Relaxed surfaces of RhNi7As7SSe8 (P1)

Miller indices refer to the conventional cell with roughly a = 5.9 Å, b = 8.3 Å, c = 8.3 Å, alpha = 90.1°, beta = 89.8°, gamma = 90.1°. A slab's termination, or an adsorbate's site, needn't be the most stable one. Unless it was free, the lattice is the bulk crystal's, which may come from another functional.

A (100) slab (28 As, 28 Ni, 4 Rh, 4 S and 32 Se atoms), relaxed in RPBE with the first 48 atoms held:
96
Lattice="8.403 0 0 -0.0155 16.8049 0 0 0 24.6735" pbc="T T F"
Se 3.313 2.204 5.923
Se 6.447 3.253 5.921
Se 7.496 6.343 5.899
Se 2.29 7.428 5.875
Se 3.305 10.606 5.923
Se 6.44 11.655 5.921
Se 7.488 14.745 5.899
Se 2.283 15.83 5.875
Ni 4.34 4.231 6.748
Ni 4.332 12.633 6.748
Ni 4.281 0.097 6.761
Ni 0.081 4.288 6.757
Ni 4.274 8.5 6.761
Ni 0.073 12.69 6.757
Rh 0.132 0.008 6.853
Rh 0.124 8.411 6.853
As 2.209 5.356 7.227
As 5.394 6.344 7.232
As 2.201 13.759 7.227
As 5.386 14.746 7.232
As 6.367 1.166 7.278
As 1.224 2.193 7.269
As 6.359 9.569 7.278
As 1.216 10.595 7.269
As 3.177 0.007 8.858
As 4.199 3.18 8.861
As 7.361 4.187 8.853
S -0.004 7.423 8.935
As 3.169 8.41 8.858
As 4.191 11.583 8.861
As 7.353 12.59 8.853
S -0.012 15.825 8.935
Ni 2.115 2.094 9.599
Ni 6.288 2.111 9.592
Ni 2.037 6.348 9.56
Ni 6.361 6.311 9.558
Ni 2.108 10.496 9.599
Ni 6.281 10.513 9.592
Ni 6.354 14.713 9.558
Ni 2.029 14.75 9.56
Se -0.001 0.966 10.321
Se 0.982 4.189 10.31
Se 4.188 5.248 10.285
Se 5.193 8.4 10.308
Se -0.008 9.368 10.321
Se 0.974 12.591 10.31
Se 4.18 13.65 10.285
Se 5.186 16.803 10.308
Se 6.296 3.127 11.843
Se 6.288 11.53 11.843
Se 3.111 2.131 11.855
Se 7.272 6.271 11.873
Se 2.141 7.292 11.873
Se 3.103 10.533 11.855
Se 7.264 14.673 11.873
Se 2.133 15.694 11.873
Ni 4.209 0.02 12.591
Rh 8.389 0.028 12.647
Ni 0.006 4.201 12.589
Ni 4.177 4.241 12.586
Ni 4.202 8.423 12.591
Rh 8.381 8.43 12.647
Ni -0.002 12.603 12.589
Ni 4.169 12.643 12.586
As 6.261 1.107 13.281
As 1.075 2.16 13.28
As 2.094 5.263 13.297
As 5.232 6.332 13.283
As 6.253 9.51 13.281
As 1.068 10.563 13.28
As 2.086 13.665 13.297
As 5.224 14.734 13.283
As 3.287 0.172 14.915
As 4.285 3.363 14.945
As 7.482 4.336 14.917
As 3.279 8.575 14.915
As 4.277 11.765 14.945
As 7.474 12.738 14.917
S 0.076 7.545 14.975
S 0.068 15.948 14.975
Ni 6.429 2.23 15.39
Ni 2.145 2.301 15.396
Ni 2.149 6.455 15.373
Ni 6.405 6.518 15.368
Ni 6.421 10.632 15.39
Ni 2.137 10.704 15.396
Ni 2.142 14.858 15.373
Ni 6.397 14.92 15.368
Se 0.115 1.347 16.229
Se 4.308 5.528 16.215
Se 0.107 9.749 16.229
Se 4.3 13.93 16.215
Se 5.387 0.219 16.256
Se 1.168 4.369 16.282
Se 5.379 8.622 16.256
Se 1.16 12.771 16.282

A (100) slab with H added as an adsorbate (28 As, 1 H, 28 Ni, 4 Rh, 4 S and 32 Se atoms), relaxed in RPBE with the first 48 atoms held:
97
Lattice="8.403 0 0 -0.0155 16.8049 0 0 0 24.6735" pbc="T T F"
Se 5.39 0.206 5.888
Se 0.121 1.316 5.918
Se 1.173 4.359 5.866
Se 4.314 5.51 5.928
Se 5.382 8.608 5.888
Se 0.114 9.718 5.918
Se 1.165 12.762 5.866
Se 4.306 13.913 5.928
Ni 2.153 2.285 6.744
Ni 2.146 10.687 6.744
Ni 6.434 2.219 6.752
Ni 2.158 6.445 6.772
Ni 6.415 6.504 6.772
Ni 6.426 10.621 6.752
Ni 2.15 14.848 6.772
Ni 6.407 14.907 6.772
As 3.298 0.156 7.24
As 4.288 3.35 7.21
As 7.49 4.321 7.237
S 0.079 7.543 7.182
As 3.29 8.559 7.24
As 4.281 11.752 7.21
As 7.482 12.723 7.237
S 0.071 15.946 7.182
As 2.091 5.263 8.844
As 5.238 6.297 8.842
As 2.083 13.665 8.844
As 5.23 14.699 8.842
As 6.251 1.109 8.852
As 1.097 2.149 8.852
As 6.243 9.512 8.852
As 1.089 10.552 8.852
Rh 8.386 0.023 9.515
Rh 8.378 8.425 9.515
Ni 4.217 0.007 9.573
Ni 0.006 4.192 9.575
Ni 4.178 4.228 9.586
Ni 4.209 8.409 9.573
Ni -0.002 12.594 9.575
Ni 4.17 12.631 9.586
Se 3.11 2.114 10.314
Se 6.284 3.117 10.321
Se 7.269 6.259 10.275
Se 2.133 7.283 10.286
Se 3.102 10.517 10.314
Se 6.276 11.52 10.321
Se 7.261 14.661 10.275
Se 2.126 15.686 10.286
Se 8.389 9.347 11.835
Se 0.967 12.581 11.849
Se 5.187 0.003 11.865
Se 8.401 0.925 11.853
Se 0.968 4.188 11.856
Se 4.184 5.233 11.873
Se 5.181 8.396 11.85
Se 4.182 13.649 11.868
Ni 2.094 10.485 12.547
Ni 2.106 2.086 12.557
Ni 6.273 2.091 12.581
Ni 2.019 6.336 12.605
Ni 6.346 6.303 12.611
Ni 6.265 10.498 12.561
Ni 2.038 14.737 12.608
Ni 6.343 14.719 12.626
S 0.016 7.403 13.244
S 0.032 15.802 13.176
As 3.15 0.009 13.29
As 4.19 3.147 13.271
As 7.33 4.183 13.281
As 3.141 8.411 13.272
As 4.182 11.553 13.262
As 7.327 12.59 13.274
As 6.351 1.173 14.926
As 1.201 2.203 14.882
As 2.189 5.355 14.932
As 5.37 6.354 14.919
As 6.343 9.567 14.872
As 1.196 10.601 14.876
As 2.188 13.765 14.92
As 5.378 14.763 14.942
Rh 0.11 8.418 15.311
Rh 0.108 0.061 15.418
Ni 4.25 0.107 15.401
Ni 4.313 4.237 15.385
Ni 0.051 4.301 15.387
Ni 4.249 8.505 15.377
Ni 4.315 12.634 15.378
Ni 0.049 12.704 15.381
Se 3.286 2.225 16.23
Se 6.406 3.292 16.218
Se 3.29 10.611 16.211
Se 6.423 11.674 16.2
Se 7.466 6.357 16.259
Se 2.276 7.431 16.276
Se 7.445 14.746 16.309
Se 2.266 15.821 16.28
H 0.013 0.667 16.866

A (100) slab with H added as an adsorbate (28 As, 1 H, 28 Ni, 4 Rh, 4 S and 32 Se atoms), relaxed in RPBE with the first 48 atoms held:
97
Lattice="8.403 0 0 -0.0155 16.8049 0 0 0 24.6735" pbc="T T F"
Se 3.313 2.204 5.923
Se 6.447 3.253 5.921
Se 7.496 6.343 5.899
Se 2.29 7.428 5.875
Se 3.305 10.606 5.923
Se 6.44 11.655 5.921
Se 7.488 14.745 5.899
Se 2.283 15.83 5.875
Ni 4.34 4.231 6.748
Ni 4.332 12.633 6.748
Ni 4.281 0.097 6.761
Ni 0.081 4.288 6.757
Ni 4.274 8.5 6.761
Ni 0.073 12.69 6.757
Rh 0.132 0.008 6.853
Rh 0.124 8.411 6.853
As 2.209 5.356 7.227
As 5.394 6.344 7.232
As 2.201 13.759 7.227
As 5.386 14.746 7.232
As 6.367 1.166 7.278
As 1.224 2.193 7.269
As 6.359 9.569 7.278
As 1.216 10.595 7.269
As 3.177 0.007 8.858
As 4.199 3.18 8.861
As 7.361 4.187 8.853
S -0.004 7.423 8.935
As 3.169 8.41 8.858
As 4.191 11.583 8.861
As 7.353 12.59 8.853
S -0.012 15.825 8.935
Ni 2.115 2.094 9.599
Ni 6.288 2.111 9.592
Ni 2.037 6.348 9.56
Ni 6.361 6.311 9.558
Ni 2.108 10.496 9.599
Ni 6.281 10.513 9.592
Ni 6.354 14.713 9.558
Ni 2.029 14.75 9.56
Se -0.001 0.966 10.321
Se 0.982 4.189 10.31
Se 4.188 5.248 10.285
Se 5.193 8.4 10.308
Se -0.008 9.368 10.321
Se 0.974 12.591 10.31
Se 4.18 13.65 10.285
Se 5.186 16.803 10.308
Se 3.118 2.127 11.843
Se 6.303 3.125 11.836
Se 6.284 11.527 11.85
Se 7.27 6.271 11.858
Se 2.147 7.291 11.874
Se 3.081 10.533 11.883
Se 7.272 14.673 11.862
Se 2.139 15.701 11.862
Ni 4.223 0.027 12.58
Rh 8.393 0.029 12.64
Ni 0.01 4.195 12.583
Ni 4.189 4.225 12.569
Ni 4.196 8.425 12.615
Ni -0.004 12.604 12.592
Ni 4.165 12.648 12.585
Rh 8.383 8.428 12.66
As 6.271 1.108 13.277
As 1.083 2.154 13.275
As 2.119 5.227 13.275
As 5.222 6.324 13.264
As 6.255 9.521 13.319
As 1.056 10.555 13.344
As 2.085 13.67 13.277
As 5.233 14.736 13.272
As 3.315 0.196 14.896
As 4.309 3.337 14.937
As 7.494 4.279 14.913
S 0.089 7.329 14.859
As 4.269 11.793 14.933
As 7.48 12.793 14.886
As 3.271 8.585 14.957
S 0.079 15.96 14.972
Ni 6.399 6.444 15.34
Ni 2.156 14.912 15.33
Ni 6.448 2.201 15.395
Ni 2.169 2.284 15.387
Ni 2.213 6.388 15.356
Ni 6.404 10.708 15.409
Ni 2.136 10.791 15.443
Ni 6.404 14.948 15.354
H 0.077 8.517 15.729
Se 0.138 1.334 16.227
Se 4.335 5.511 16.209
Se 5.427 8.624 16.23
Se 1.21 12.89 16.236
Se 4.303 13.961 16.2
Se 5.392 0.223 16.265
Se 1.197 4.32 16.279
Se 0.033 10.218 16.591

A (100) slab with S added as an adsorbate (28 As, 28 Ni, 4 Rh, 5 S and 32 Se atoms), relaxed in RPBE with the first 48 atoms held:
97
Lattice="8.403 0 0 -0.0155 16.8049 0 0 0 24.6735" pbc="T T F"
Se 5.39 0.206 5.888
Se 0.121 1.316 5.918
Se 1.173 4.359 5.866
Se 4.314 5.51 5.928
Se 5.382 8.608 5.888
Se 0.114 9.718 5.918
Se 1.165 12.762 5.866
Se 4.306 13.913 5.928
Ni 2.153 2.285 6.744
Ni 2.146 10.687 6.744
Ni 6.434 2.219 6.752
Ni 2.158 6.445 6.772
Ni 6.415 6.504 6.772
Ni 6.426 10.621 6.752
Ni 2.15 14.848 6.772
Ni 6.407 14.907 6.772
As 3.298 0.156 7.24
As 4.288 3.35 7.21
As 7.49 4.321 7.237
S 0.079 7.543 7.182
As 3.29 8.559 7.24
As 4.281 11.752 7.21
As 7.482 12.723 7.237
S 0.071 15.946 7.182
As 2.091 5.263 8.844
As 5.238 6.297 8.842
As 2.083 13.665 8.844
As 5.23 14.699 8.842
As 6.251 1.109 8.852
As 1.097 2.149 8.852
As 6.243 9.512 8.852
As 1.089 10.552 8.852
Rh 8.386 0.023 9.515
Rh 8.378 8.425 9.515
Ni 4.217 0.007 9.573
Ni 0.006 4.192 9.575
Ni 4.178 4.228 9.586
Ni 4.209 8.409 9.573
Ni -0.002 12.594 9.575
Ni 4.17 12.631 9.586
Se 3.11 2.114 10.314
Se 6.284 3.117 10.321
Se 7.269 6.259 10.275
Se 2.133 7.283 10.286
Se 3.102 10.517 10.314
Se 6.276 11.52 10.321
Se 7.261 14.661 10.275
Se 2.126 15.686 10.286
Se 8.374 9.341 11.833
Se 8.4 0.945 11.892
Se 0.953 4.167 11.903
Se 4.164 5.215 11.887
Se 5.166 8.383 11.85
Se 0.952 12.59 11.852
Se 4.167 13.643 11.863
Se 5.145 16.799 11.889
Ni 2.119 2.049 12.432
Ni 2.076 10.483 12.541
Ni 6.248 2.095 12.591
Ni 2 6.327 12.603
Ni 6.331 6.283 12.618
Ni 6.244 10.488 12.552
Ni 2.009 14.731 12.62
Ni 6.319 14.711 12.636
S 8.395 7.396 13.248
As 3.087 0.034 13.278
As 4.126 3.11 13.26
As 7.324 4.173 13.332
As 3.115 8.4 13.264
As 4.164 11.542 13.251
As 7.302 12.582 13.268
S 0.003 15.816 13.273
As 6.291 1.165 14.901
As 2.108 5.336 14.938
As 5.312 6.336 14.913
As 6.294 9.549 14.859
As 1.163 10.577 14.866
As 2.157 13.706 14.892
As 5.328 14.731 14.93
Rh 0.057 8.414 15.314
Ni 4.196 0.084 15.396
Ni 4.232 4.213 15.38
Ni 4.198 8.488 15.375
Ni 4.278 12.599 15.374
Ni 0.009 12.661 15.377
Rh 0.025 16.773 15.444
Ni 8.357 4.367 15.506
As 0.98 2.245 15.8
Se 3.244 10.587 16.215
Se 6.382 11.634 16.207
Se 6.312 3.307 16.259
Se 7.366 6.406 16.3
Se 2.228 7.414 16.269
Se 7.382 14.673 16.314
Se 2.248 15.723 16.269
Se 3.407 2.185 16.383
S 0.119 1.164 17.534

A (100) slab with S added as an adsorbate (28 As, 28 Ni, 4 Rh, 5 S and 32 Se atoms), relaxed in RPBE with the first 48 atoms held:
97
Lattice="8.403 0 0 -0.0155 16.8049 0 0 0 24.6735" pbc="T T F"
Se 3.313 2.204 5.923
Se 6.447 3.253 5.921
Se 7.496 6.343 5.899
Se 2.29 7.428 5.875
Se 3.305 10.606 5.923
Se 6.44 11.655 5.921
Se 7.488 14.745 5.899
Se 2.283 15.83 5.875
Ni 4.34 4.231 6.748
Ni 4.332 12.633 6.748
Ni 4.281 0.097 6.761
Ni 0.081 4.288 6.757
Ni 4.274 8.5 6.761
Ni 0.073 12.69 6.757
Rh 0.132 0.008 6.853
Rh 0.124 8.411 6.853
As 2.209 5.356 7.227
As 5.394 6.344 7.232
As 2.201 13.759 7.227
As 5.386 14.746 7.232
As 6.367 1.166 7.278
As 1.224 2.193 7.269
As 6.359 9.569 7.278
As 1.216 10.595 7.269
As 3.177 0.007 8.858
As 4.199 3.18 8.861
As 7.361 4.187 8.853
S -0.004 7.423 8.935
As 3.169 8.41 8.858
As 4.191 11.583 8.861
As 7.353 12.59 8.853
S -0.012 15.825 8.935
Ni 2.115 2.094 9.599
Ni 6.288 2.111 9.592
Ni 2.037 6.348 9.56
Ni 6.361 6.311 9.558
Ni 2.108 10.496 9.599
Ni 6.281 10.513 9.592
Ni 6.354 14.713 9.558
Ni 2.029 14.75 9.56
Se -0.001 0.966 10.321
Se 0.982 4.189 10.31
Se 4.188 5.248 10.285
Se 5.193 8.4 10.308
Se -0.008 9.368 10.321
Se 0.974 12.591 10.31
Se 4.18 13.65 10.285
Se 5.186 16.803 10.308
Se 3.098 2.125 11.845
Se 6.29 3.126 11.832
Se 7.283 6.268 11.86
Se 2.145 7.286 11.871
Se 3.099 10.525 11.87
Se 6.298 11.528 11.869
Se 7.263 14.669 11.862
Se 2.115 15.67 11.883
Ni 4.188 0.02 12.577
Rh 8.37 0.032 12.634
Ni 0.003 4.197 12.579
Ni 4.175 4.226 12.568
Ni 4.225 8.395 12.585
Ni 0.018 12.595 12.629
Ni 4.163 12.637 12.587
Rh 8.382 8.423 12.653
As 6.241 1.112 13.267
As 1.065 2.159 13.271
As 2.099 5.245 13.279
As 5.239 6.305 13.26
As 6.266 9.514 13.313
As 1.105 10.528 13.349
As 5.195 14.735 13.264
As 2.083 13.656 13.351
As 3.261 0.194 14.903
As 4.269 3.346 14.93
As 7.479 4.31 14.902
S 0.062 7.475 14.922
As 3.325 8.488 14.894
As 4.233 11.754 14.941
As 7.339 12.778 14.879
S 0.012 16.023 14.935
Ni 6.419 6.466 15.341
Ni 6.404 2.225 15.379
Ni 2.122 2.302 15.39
Ni 2.171 6.399 15.352
Ni 2.207 10.53 15.448
Ni 6.441 10.635 15.44
Ni 2.046 14.956 15.396
Ni 6.293 14.953 15.368
Se 0.083 1.361 16.219
Se 4.313 5.509 16.202
Se 5.433 8.565 16.247
Se 4.176 13.953 16.202
Se 5.338 0.244 16.271
Se 1.154 4.353 16.284
Se 0.164 9.723 16.376
Se 0.558 13.493 16.655
S 1.536 11.539 17.327

A (100) slab (28 As, 28 Ni, 4 Rh, 4 S and 32 Se atoms), relaxed in RPBE with the first 48 atoms held:
96
Lattice="8.403 0 0 -0.0155 16.8049 0 0 0 24.6735" pbc="T T F"
Se 5.39 0.206 5.888
Se 0.121 1.316 5.918
Se 1.173 4.359 5.866
Se 4.314 5.51 5.928
Se 5.382 8.608 5.888
Se 0.114 9.718 5.918
Se 1.165 12.762 5.866
Se 4.306 13.913 5.928
Ni 2.153 2.285 6.744
Ni 2.146 10.687 6.744
Ni 6.434 2.219 6.752
Ni 2.158 6.445 6.772
Ni 6.415 6.504 6.772
Ni 6.426 10.621 6.752
Ni 2.15 14.848 6.772
Ni 6.407 14.907 6.772
As 3.298 0.156 7.24
As 4.288 3.35 7.21
As 7.49 4.321 7.237
S 0.079 7.543 7.182
As 3.29 8.559 7.24
As 4.281 11.752 7.21
As 7.482 12.723 7.237
S 0.071 15.946 7.182
As 2.091 5.263 8.844
As 5.238 6.297 8.842
As 2.083 13.665 8.844
As 5.23 14.699 8.842
As 6.251 1.109 8.852
As 1.097 2.149 8.852
As 6.243 9.512 8.852
As 1.089 10.552 8.852
Rh 8.386 0.023 9.515
Rh 8.378 8.425 9.515
Ni 4.217 0.007 9.573
Ni 0.006 4.192 9.575
Ni 4.178 4.228 9.586
Ni 4.209 8.409 9.573
Ni -0.002 12.594 9.575
Ni 4.17 12.631 9.586
Se 3.11 2.114 10.314
Se 6.284 3.117 10.321
Se 7.269 6.259 10.275
Se 2.133 7.283 10.286
Se 3.102 10.517 10.314
Se 6.276 11.52 10.321
Se 7.261 14.661 10.275
Se 2.126 15.686 10.286
Se 8.399 0.943 11.835
Se 8.391 9.346 11.835
Se 0.972 4.186 11.851
Se 4.185 5.232 11.873
Se 5.181 8.393 11.851
Se 0.964 12.588 11.851
Se 4.177 13.634 11.873
Se 5.174 16.795 11.851
Ni 2.105 2.08 12.549
Ni 2.097 10.482 12.549
Ni 6.274 2.089 12.561
Ni 2.02 6.331 12.605
Ni 6.351 6.297 12.612
Ni 6.266 10.491 12.562
Ni 2.012 14.734 12.605
Ni 6.343 14.699 12.612
S 0.018 7.397 13.246
S 0.01 15.799 13.246
As 3.152 0.002 13.275
As 4.192 3.141 13.262
As 7.337 4.179 13.278
As 3.144 8.404 13.276
As 4.184 11.542 13.263
As 7.329 12.581 13.277
As 6.353 1.145 14.874
As 1.208 2.178 14.881
As 2.197 5.334 14.929
As 5.377 6.329 14.924
As 6.346 9.546 14.874
As 1.2 10.58 14.882
As 2.189 13.736 14.929
As 5.369 14.731 14.923
Rh 0.114 8.395 15.316
Rh 0.105 16.797 15.315
Ni 4.263 0.079 15.382
Ni 4.326 4.208 15.387
Ni 0.061 4.273 15.386
Ni 4.255 8.481 15.382
Ni 4.318 12.611 15.387
Ni 0.053 12.674 15.385
Se 3.298 2.187 16.219
Se 6.431 3.239 16.217
Se 3.29 10.589 16.219
Se 6.422 11.641 16.216
Se 7.477 6.326 16.258
Se 2.282 7.406 16.278
Se 7.469 14.729 16.258
Se 2.275 15.809 16.278
